Relaxed surfaces of FeCo5 (Cmmm)

Miller indices refer to the conventional cell with roughly a = 3.5 Å, b = 10.7 Å, c = 3.5 Å. A slab's termination, or an adsorbate's site, needn't be the most stable one. Unless it was free, the lattice is the bulk crystal's, which may come from another functional.

A (191) slab (50 Co and 10 Fe atoms, net moment 121.6 μB), relaxed in r2SCAN:
60
Lattice="4.968 0 0 1.2103 12.389 0 0 0 23.8588" pbc="T T F"
Co 4.138 9.137 7.128
Fe 3.5 0.904 7.209
Co 4.752 5.183 7.233
Co 1.65 9.158 7.185
Co 1.039 0.988 7.312
Co 2.276 5.166 7.254
Co 2.359 2.93 8.139
Co 1.027 7.065 8.051
Co 3.497 7.082 8.053
Co 5.306 11.134 8.112
Fe 2.854 11.16 8.081
Co 4.849 2.955 8.169
Co 1.061 4.802 9.217
Co 3.553 4.785 9.222
Co 2.558 0.688 9.323
Co 5.019 0.676 9.345
Co 2.522 8.973 9.274
Fe 4.995 8.953 9.268
Co 1.234 2.573 10.274
Co 3.712 2.562 10.286
Fe 2.276 6.724 10.262
Co 4.774 6.724 10.272
Co 1.366 10.875 10.372
Co 3.844 10.878 10.355
Co 1.357 0.333 11.402
Co 3.838 0.334 11.421
Co 2.406 4.477 11.389
Fe 4.89 4.469 11.387
Co 1.149 8.621 11.425
Co 3.633 8.623 11.43
Co 3.593 6.389 12.438
Co 2.524 10.491 12.434
Co 5.009 10.489 12.428
Co 5.024 2.247 12.47
Fe 2.541 2.255 12.472
Co 1.106 6.39 12.456
Co 2.308 8.237 13.487
Co 4.797 8.234 13.504
Fe 0.187 -0.001 13.597
Co 2.657 0 13.587
Co 1.229 4.15 13.585
Co 3.719 4.161 13.573
Co 2.412 6.047 14.514
Co 4.873 6.035 14.536
Co 1.402 1.921 14.641
Co 3.878 1.938 14.636
Co 1.152 10.139 14.585
Fe 3.646 10.159 14.59
Co 2.582 3.768 15.69
Co 5.072 3.794 15.72
Co 3.335 7.979 15.747
Fe 0.819 7.953 15.778
Co 2.647 12.047 15.807
Co 5.144 12.031 15.806
Co 1.424 5.736 16.547
Co 2.679 1.541 16.625
Co 0.187 1.558 16.605
Fe 3.931 5.82 16.65
Co 2.023 9.954 16.674
Co 4.504 9.976 16.731

A (241) slab (40 Co and 8 Fe atoms, net moment 96 μB), relaxed in r2SCAN with the first 18 atoms held:
48
Lattice="6.6328 0 0 2.8039 7.3447 0 0 0 24.7257" pbc="T T F"
Co 6.174 4.373 10.453
Co 8.577 5.141 10.701
Co 4.252 5.945 10.889
Fe 6.643 6.717 11.13
Co 6.231 0.144 11.371
Co 1.906 0.948 11.559
Co 4.308 1.716 11.807
Co 6.711 2.483 12.054
Co 2.386 3.287 12.242
Fe 4.778 4.059 12.483
Co 7.169 4.831 12.724
Co 2.844 5.635 12.912
Co 5.247 6.403 13.16
Co 7.649 7.17 13.407
Co 0.52 0.63 13.596
Fe 2.912 1.402 13.837
Co 5.303 2.173 14.077
Co 7.611 2.977 14.266
Fe 0.073 0.027 7.253
Co 2.414 0.874 7.441
Co 4.743 1.544 7.615
Co 7.132 2.352 7.841
Co 2.901 3.105 8.072
Co 5.204 3.921 8.275
Fe 7.6 4.7 8.413
Co 3.346 5.437 8.664
Co 5.638 6.268 8.771
Co 7.997 6.995 9.062
Co 1.004 0.426 9.368
Co 3.288 1.247 9.581
Fe 5.688 2.01 9.771
Co 1.454 2.804 10.025
Co 3.759 3.596 10.233
Co 3.375 3.732 14.521
Co 5.81 4.516 14.735
Co 8.091 5.324 14.94
Fe 3.863 6.099 15.147
Co 6.259 6.895 15.422
Co 5.774 0.366 15.683
Co 1.493 1.137 15.889
Co 3.872 1.863 16.169
Co 6.199 2.657 16.272
Fe 1.95 3.421 16.542
Co 4.358 4.206 16.66
Co 6.655 5.029 16.888
Co 2.439 5.786 17.077
Co 4.762 6.609 17.268
Co 7.21 7.23 17.54

A (151) slab (35 Co and 7 Fe atoms, net moment 83.4 μB), relaxed in r2SCAN with the first 14 atoms held:
42
Lattice="4.968 0 0 1.2244 8.1918 0 0 0 24.917" pbc="T T F"
Co 1.231 1.643 10.804
Co 3.715 1.635 10.794
Co 2.47 3.766 11.367
Fe 4.954 3.766 11.367
Co 1.224 5.897 11.94
Co 3.708 5.889 11.93
Co 2.463 7.944 12.414
Co 4.947 7.952 12.424
Fe 2.477 1.883 12.987
Co 4.961 1.883 12.987
Co 1.231 4.006 13.55
Co 3.715 4.014 13.56
Co 2.47 6.069 14.044
Co 4.954 6.061 14.034
Co 2.459 3.447 7.203
Co 4.947 3.395 7.178
Co 1.215 5.426 7.683
Co 3.708 5.421 7.681
Co 2.451 7.547 8.22
Fe 4.934 7.544 8.153
Co 2.45 1.461 8.622
Co 4.962 1.465 8.657
Co 1.218 3.51 9.203
Co 3.713 3.501 9.202
Fe 2.466 5.643 9.754
Co 4.95 5.665 9.771
Co 1.218 7.782 10.314
Co 3.705 7.795 10.322
Co 3.705 8.165 14.615
Fe 6.188 8.188 14.625
Co 1.239 2.128 15.155
Co 3.719 2.132 15.158
Co 2.466 4.179 15.638
Co 4.971 4.189 15.645
Co 1.233 6.299 16.269
Fe 3.719 6.283 16.28
Co 1.246 0.212 16.723
Co 3.728 0.215 16.724
Co 2.485 2.242 17.204
Co 4.97 2.243 17.189
Fe 1.242 4.334 17.74
Co 3.724 4.253 17.681
